Relaxed surfaces of MgGa2SnAs4 (I-42m)

Miller indices refer to the conventional cell with roughly a = 5.9 Å, c = 11.9 Å. A slab's termination, or an adsorbate's site, needn't be the most stable one. Unless it was free, the lattice is the bulk crystal's, which may come from another functional.

A (110) slab (12 As, 6 Ga, 3 Mg and 3 Sn atoms), relaxed in r2SCAN+rVV10 with the first 8 atoms held:
24
Lattice="7.1665 0 0 -2.4413 6.7378 0 0 0 24.6308" pbc="T T F"
Ga 3.583 0 11.299
As 3.643 2.471 11.275
Ga -1.221 3.369 11.299
As -1.16 5.84 11.322
Mg 0 0 13.356
As -0.113 2.563 13.356
Sn 2.363 3.369 13.356
As 2.277 5.971 13.356
As 3.599 2.502 6.774
As -1.259 5.909 7.012
Ga 3.328 0.285 7.663
Ga 5.591 3.511 7.663
Mg 2.494 3.277 9.041
Sn 7.161 0.004 9.211
As -0.006 2.614 9.286
As 2.266 5.853 9.286
As 3.652 2.464 15.443
Ga -1.193 3.335 15.456
As -1.141 5.826 15.455
Ga 1.184 6.723 15.456
Sn 6.821 0.242 17.067
Mg 2.074 3.571 17.124
As -0.283 2.705 17.655
As 2.086 6.082 17.655

A (102) slab (20 As, 10 Ga, 5 Mg and 5 Sn atoms), relaxed in r2SCAN+rVV10:
40
Lattice="5.8192 0 0 0 16.5275 0 0 0 22.7448" pbc="T T F"
As 4.513 2.026 6.885
As 4.356 10.231 6.957
As 4.118 14.687 7.019
As 4.225 6.283 7.169
Mg 5.48 12.536 7.457
Ga 5.516 16.484 7.728
Sn 5.575 4.155 7.757
Ga 5.522 8.283 7.759
Mg 3.087 2.096 9.139
Sn 3.021 10.414 9.179
As 1.532 12.558 9.235
Ga 3.092 14.489 9.227
As 1.614 16.497 9.232
As 1.573 8.227 9.277
Ga 3.003 6.225 9.356
As 1.613 4.207 9.52
Ga 0.091 12.492 11.244
As 4.415 14.458 11.343
Sn 0.121 0.068 11.372
As 4.415 2.206 11.402
As 4.457 6.19 11.359
Mg 0.079 8.332 11.372
As 4.457 10.474 11.385
Ga 0.091 4.172 11.501
As 1.613 12.457 13.225
Ga 3.003 10.439 13.388
As 1.614 0.167 13.513
Ga 3.092 2.175 13.518
As 1.532 4.106 13.51
As 1.573 8.437 13.468
Sn 3.021 6.25 13.566
Mg 3.087 14.569 13.606
Ga 5.516 0.18 15.017
Ga 5.522 8.381 14.986
Sn 5.575 12.509 14.988
Mg 5.48 4.128 15.288
As 4.225 10.381 15.576
As 4.118 1.978 15.726
As 4.356 6.433 15.788
As 4.513 14.638 15.859

A (103) slab (32 As, 16 Ga, 8 Mg and 8 Sn atoms), relaxed in r2SCAN+rVV10:
64
Lattice="5.8192 0 0 0 21.035 0 0 0 27.3054" pbc="T T F"
As 4.164 5.408 7.382
Sn 5.002 2.962 7.804
As 4.183 9.306 8.073
As 2.212 15.146 8.082
As 1.617 19.49 8.071
Ga 5.396 7.23 8.433
Ga 2.843 17.457 8.649
Mg 2.917 0.639 8.714
Mg 5.281 11.444 8.994
As 1.475 2.858 9.08
As 4.062 13.813 9.24
Ga 2.836 4.909 9.421
Ga 0.249 15.273 9.751
As 1.43 6.88 9.944
As 4.755 17.332 10.091
Sn 2.845 9.069 10.293
Sn 0.301 19.518 10.335
As 4.478 0.489 10.781
As 1.362 11.194 10.818
Ga 0.086 2.471 11.125
As 4.402 4.478 11.339
Ga 2.943 13.089 11.333
As 1.523 14.998 11.813
Mg 5.737 6.583 12.018
Mg 3.113 17.024 12.096
As 4.286 8.671 12.472
As 1.657 19.109 12.535
Ga 3.093 0.046 12.808
Ga 5.818 10.582 12.829
As 1.548 2.002 13.048
As 4.363 12.527 13.257
Sn 2.921 4.165 13.447
Sn 0.011 14.616 13.858
As 1.454 6.254 14.048
As 4.458 16.779 14.258
Ga 2.908 8.199 14.477
Ga 0.183 18.735 14.497
As 1.377 10.11 14.833
As 4.567 20.707 14.77
Mg 0.203 1.757 15.21
Mg 2.827 12.199 15.287
As 4.433 3.783 15.492
Ga 0.033 5.692 15.972
As 1.493 14.303 15.967
Ga 2.996 16.31 16.181
As 4.271 7.587 16.487
As 1.568 18.292 16.524
Sn 5.754 9.712 17.013
Sn 3.211 20.298 16.97
As 1.845 1.45 17.215
As 4.339 11.901 17.361
Ga 3.159 3.508 17.555
Ga 5.745 13.872 17.884
As 1.153 4.968 18.066
As 4.385 15.923 18.225
Mg 2.371 7.337 18.312
Mg 0.007 18.142 18.592
Ga 5.752 1.325 18.656
Ga 2.486 11.551 18.872
As 5.122 3.635 19.223
As 1.273 9.475 19.233
As 4.527 20.326 19.235
Sn 2.093 15.819 19.501
As 1.255 13.373 19.924

A (001) slab (12 As, 6 Ga, 3 Mg and 3 Sn atoms), relaxed in r2SCAN+rVV10:
24
Lattice="5.8192 0 0 0 5.8192 0 0 0 31.9223" pbc="T T F"
As 4.257 1.245 8.406
Ga 0 2.91 8.368
As 1.562 4.574 8.406
Mg 2.91 2.91 9.982
Sn 0 0 10.151
As 1.503 1.501 11.657
As 4.316 4.318 11.657
Ga 2.91 0 13.028
Ga 0 2.91 13.026
As 4.385 1.434 14.397
As 1.434 4.385 14.397
Mg 0 0 15.961
Sn 2.91 2.91 15.961
As 1.434 1.434 17.525
As 4.385 4.385 17.525
Ga 2.91 0 18.894
Ga 0 2.91 18.897
As 4.316 1.501 20.266
As 1.503 4.318 20.266
Sn 0 0 21.771
Mg 2.91 2.91 21.941
As 1.562 1.245 23.516
As 4.257 4.574 23.516
Ga 0 2.91 23.554
